Relaxed structures from a DFT study of gaseous SnMe3(dmp); name: (3-dimethylaminopropyl)trimethyltin

They can include metastable forms and fragments. An ion may have rearranged or come apart. Learned potentials proposed many of the starting structures.

The neutral form of SnMe3(dmp) (8 C, 21 H, 1 N and 1 Sn atoms, singlet), relaxed in ωB97X-D3(BJ):
31
pbc="F F F"
Sn -0.873 -0.859 0.888
C -2.165 0.84 0.797
H -3.101 0.628 1.337
H -2.41 1.093 -0.244
H -1.692 1.717 1.264
C -1.685 -2.102 2.447
H -2.731 -2.368 2.229
H -1.662 -1.582 3.418
H -1.109 -3.035 2.547
C -0.953 -2.049 -0.885
H -1.265 -1.447 -1.75
H 0.025 -2.499 -1.11
H -1.68 -2.864 -0.746
C 1.108 -0.438 1.604
C 2.155 0.02 0.589
C 1.731 1.262 -0.192
N 0.61 1.007 -1.099
C 1.04 0.286 -2.291
C -0.046 2.248 -1.484
H 0.997 0.322 2.397
H 1.445 -1.357 2.111
H 3.107 0.253 1.101
H 2.39 -0.798 -0.112
H 2.594 1.687 -0.748
H 1.408 2.032 0.528
H 1.782 0.867 -2.881
H 1.493 -0.677 -2.022
H 0.173 0.079 -2.934
H -0.913 2.03 -2.125
H 0.633 2.928 -2.043
H -0.407 2.778 -0.591

The cation of SnMe3(dmp) (8 C, 21 H, 1 N and 1 Sn atoms, charge +1, doublet), relaxed in ωB97X-D3(BJ):
31
pbc="F F F"
Sn -0.36 -0.38 1.158
C 0.348 0.728 2.822
H 1.402 0.513 3.044
H 0.214 1.812 2.696
H -0.25 0.421 3.695
C -2.423 -0.008 0.873
H -2.632 0.437 -0.108
H -2.982 -0.95 0.95
H -2.77 0.68 1.658
C 0.484 -2.318 1.131
H -0.293 -3.076 0.965
H 1.24 -2.415 0.34
H 0.969 -2.505 2.1
C -1.189 -1.601 -1.63
C -0.62 -0.411 -2.328
C 0.742 0.028 -1.795
N 0.713 0.72 -0.467
C 2.118 0.884 -0.007
C 0.088 2.061 -0.587
H -2.271 -1.734 -1.554
H -0.567 -2.493 -1.508
H -0.462 -0.662 -3.396
H -1.334 0.427 -2.34
H 1.394 -0.851 -1.685
H 1.232 0.715 -2.504
H 2.139 1.47 0.919
H 2.706 1.407 -0.777
H 2.564 -0.103 0.177
H -0.951 1.969 -0.923
H 0.65 2.675 -1.308
H 0.101 2.558 0.392

The neutral form of SnMe2(dmp) (7 C, 18 H, 1 N and 1 Sn atoms, doublet), relaxed in ωB97X-D3(BJ):
27
pbc="F F F"
Sn 0.947 0.869 0.882
C 1.639 2.404 2.263
H 1.127 2.324 3.234
H 2.724 2.325 2.431
H 1.422 3.396 1.831
C 1.928 1.348 -0.981
H 1.549 2.317 -1.346
H 1.748 0.591 -1.757
H 3.014 1.439 -0.829
C -1.156 1.328 0.607
C -1.865 0.466 -0.438
C -1.706 -1.031 -0.167
N -0.319 -1.477 -0.321
C -0.026 -2.664 0.469
C 0.042 -1.68 -1.716
H -1.663 1.237 1.582
H -1.205 2.395 0.328
H -2.946 0.693 -0.469
H -1.482 0.7 -1.446
H -2.008 -1.229 0.875
H -2.382 -1.626 -0.815
H -0.634 -3.539 0.157
H -0.219 -2.462 1.533
H 1.038 -2.927 0.362
H -0.173 -0.777 -2.304
H -0.514 -2.529 -2.168
H 1.12 -1.888 -1.796

The cation of SnMe2(dmp) (7 C, 18 H, 1 N and 1 Sn atoms, charge +1, singlet), relaxed in ωB97X-D3(BJ):
27
pbc="F F F"
Sn 0.375 1.175 0.285
C 1.101 1.205 2.265
H 0.369 0.772 2.962
H 2.051 0.659 2.343
H 1.282 2.249 2.562
C 1.737 1.783 -1.205
H 1.981 2.844 -1.05
H 1.31 1.669 -2.211
H 2.671 1.207 -1.136
C -1.713 1.418 -0.009
C -2.201 0.078 -0.586
C -1.469 -1.104 0.048
N 0.015 -0.983 -0.124
C 0.727 -1.875 0.82
C 0.416 -1.312 -1.514
H -2.181 1.625 0.966
H -1.944 2.261 -0.673
H -3.28 -0.056 -0.412
H -2.07 0.06 -1.679
H -1.662 -1.121 1.132
H -1.798 -2.07 -0.367
H 0.458 -2.925 0.626
H 0.454 -1.618 1.852
H 1.812 -1.755 0.694
H -0.088 -0.645 -2.224
H 0.146 -2.354 -1.746
H 1.501 -1.187 -1.622

The anion of SnMe2(dmp) (7 C, 18 H, 1 N and 1 Sn atoms, charge -1, singlet), relaxed in ωB97X-D3(BJ):
27
pbc="F F F"
Sn -0.654 2.929 0.939
C -2.629 1.909 0.751
H -2.656 1.008 1.392
H -2.839 1.603 -0.29
H -3.444 2.583 1.07
C -0.754 2.998 3.163
H -1.465 3.771 3.505
H 0.233 3.234 3.601
H -1.086 2.022 3.564
C 0.465 0.995 0.913
C 0.406 0.297 -0.445
C 1.12 -1.055 -0.475
N 1.229 -1.675 -1.802
C -0.067 -1.976 -2.382
C 2.051 -2.867 -1.746
H 0.013 0.351 1.692
H 1.517 1.171 1.207
H 0.854 0.941 -1.225
H -0.653 0.165 -0.727
H 2.147 -0.914 -0.098
H 0.615 -1.752 0.236
H -0.653 -1.056 -2.512
H -0.663 -2.677 -1.753
H 0.069 -2.437 -3.374
H 1.615 -3.663 -1.096
H 2.179 -3.289 -2.757
H 3.048 -2.618 -1.35
